Relaxed structures: ZnGa4As4S

In ZnGa4As4S, every Zn atom was replaced by Cd or Hg. Each began in the structure of ZnGa4As4S, and the atoms and the lattice relaxed within its symmetry.

ZnGa4As4S (R3m), relaxed in r2SCAN:
{"group": "R3m", "cell": {"a": 3.977, "c": 48.604}, "sites": [["As", "3a", 0, 0, 0.0496], ["As", "3a", 0, 0, 0.2523], ["As", "3a", 0, 0, 0.4505], ["As", "3a", 0, 0, 0.8514], ["Ga", "3a", 0, 0, 0.2015], ["Ga", "3a", 0, 0, 0.3997], ["Ga", "3a", 0, 0, 0.6022], ["Ga", "3a", 0, 0, 0.8006], ["S", "3a", 0, 0, 0.65], ["Zn", "3a", 0, 0, 0]]}

CdGa4As4S (R3m), relaxed in r2SCAN:
{"group": "R3m", "cell": {"a": 4.02, "c": 49.748}, "sites": [["As", "3a", 0, 0, 0.1488], ["As", "3a", 0, 0, 0.5478], ["As", "3a", 0, 0, 0.7497], ["As", "3a", 0, 0, 0.9469], ["Cd", "3a", 0, 0, 0.999], ["Ga", "3a", 0, 0, 0.1984], ["Ga", "3a", 0, 0, 0.4006], ["Ga", "3a", 0, 0, 0.5974], ["Ga", "3a", 0, 0, 0.7993], ["S", "3a", 0, 0, 0.3542]]}

CdGa4As4S (R3m), relaxed in PBEsol:
{"group": "R3m", "cell": {"a": 4.013, "c": 49.535}, "sites": [["As", "3a", 0, 0, 0.1488], ["As", "3a", 0, 0, 0.548], ["As", "3a", 0, 0, 0.7495], ["As", "3a", 0, 0, 0.9472], ["Cd", "3a", 0, 0, 0.9992], ["Ga", "3a", 0, 0, 0.1985], ["Ga", "3a", 0, 0, 0.4003], ["Ga", "3a", 0, 0, 0.5977], ["Ga", "3a", 0, 0, 0.7992], ["S", "3a", 0, 0, 0.3537]]}

CdGa4As4S (R3m), held on the lattice of ZnGa4As4S, relaxed in r2SCAN:
{"group": "R3m", "cell": {"a": 3.977, "c": 48.604}, "sites": [["As", "3a", 0, 0, 0.1487], ["As", "3a", 0, 0, 0.5477], ["As", "3a", 0, 0, 0.7496], ["As", "3a", 0, 0, 0.9468], ["Cd", "3a", 0, 0, 0.9991], ["Ga", "3a", 0, 0, 0.1985], ["Ga", "3a", 0, 0, 0.4007], ["Ga", "3a", 0, 0, 0.5976], ["Ga", "3a", 0, 0, 0.7995], ["S", "3a", 0, 0, 0.354]]}

CdGa4As4S (R3m), held on the lattice of ZnGa4As4S, relaxed in PBEsol:
{"group": "R3m", "cell": {"a": 3.969, "c": 48.469}, "sites": [["As", "3a", 0, 0, 0.0529], ["As", "3a", 0, 0, 0.2506], ["As", "3a", 0, 0, 0.4521], ["As", "3a", 0, 0, 0.8513], ["Cd", "3a", 0, 0, 0.0007], ["Ga", "3a", 0, 0, 0.2006], ["Ga", "3a", 0, 0, 0.4022], ["Ga", "3a", 0, 0, 0.5996], ["Ga", "3a", 0, 0, 0.8014], ["S", "3a", 0, 0, 0.6465]]}
